Tetragonal HfVZn from first principles

This crystal was built from HfVGa (P4/nmm; itself a constructed crystal) by replacing Ga by Zn.

How was it computed?
Structure relaxed by PBEsol in our DFT code. Relaxed separately: the machine-learned potential PET-OMat-S.

Computing times, on virtual CPUs of a shared AMD EPYC server
Method | k-points | One run
PBEsol (our DFT code) | 10×10×5 | 24 s on 1 CPU
r2SCAN (our DFT code) | 10×10×5 | 51 s on 1 CPU
r2SCAN-L (VASP) | 10×10×5 | not given
HSE06 (our DFT code) | 8×8×4 | 51 s on 4 CPUs
PET-OMat-S | n/a | under 1 s on 1 CPU
One run is the wall time to compute the 6-atom cell from scratch, at fixed geometry with those k-points, plus any analysis of its bands, orbitals and charges, which differs between methods.

A machine-learned potential finds that this structure, once disturbed, distorts and gains at least 12 meV per atom. The plasma energy is the unscreened one, from the bands' slopes on the Fermi surface, which was sampled on a fine grid of its own, and not on the k-mesh. It is not the plasmon's energy, which is shifted by transitions between bands. Among metals that have been measured, Drude fits to optical data mostly come within 10% of such values for simple and noble metals. They are up to about 40% lower for transition metals and their compounds, and lower still for strongly correlated ones. The mean over directions is a root mean square, and can be far from the value in any one direction: here the values in the basal plane and along c differ by a factor of up to 2.0. Spin-orbit coupling can matter with Hf: in tests on metals with 5d elements, it lowered the plasma energy by 5% typically and 17% at most. The product ρλ of resistivity and mean free path follows from the Fermi surface alone, which was sampled on a fine grid of its own, and not on the k-mesh. It assumes one mean free path λ for all electrons, and gives neither ρ nor λ by itself. The smaller it is, the less resistivity a thin film's or wire's surfaces add. As a guide to real films it is rough: among metals that have been measured, fits to resistivity against thickness match it for some, and are larger for most, at times tenfold. The mean over directions is a harmonic one, and can be far from the value in any one direction: here the values in the basal plane and along c differ by a factor of up to 4.1. Spin-orbit coupling can matter with Hf: in tests on W and Pt, it raised ρλ by 10 to 25%.

What does the calculation predict?
Property | PBEsol | PET-OMat-S
Formation energy (eV/atom) | −0.010 | 0.001
Volume per atom (Å³) | 16.25 | 16.82
Drude plasma energy (mean over directions), in eV | 4.14 | n/a
Resistivity times mean free path, ρλ (mean over directions), in 10⁻¹⁶ Ω m² | 9.9 | n/a

It has no band gap in PBEsol, and the states at the Fermi level are mainly V d and Hf d. It has none in HSE06 either.

What is known of its stability?
At 0 K, PBEsol finds it unstable against strain.

Where are the atoms?
The crystal is tetragonal (P4/nmm). Its primitive cell in extended XYZ format, in Å:
6
Lattice="3.6743 0 0 0 3.6743 0 0 0 7.2238" pbc="T T T"
V 0 0 0
V 1.837 1.837 0
Zn 1.837 0 5.373
Zn 0 1.837 1.851
Hf 1.837 0 2.529
Hf 0 1.837 4.695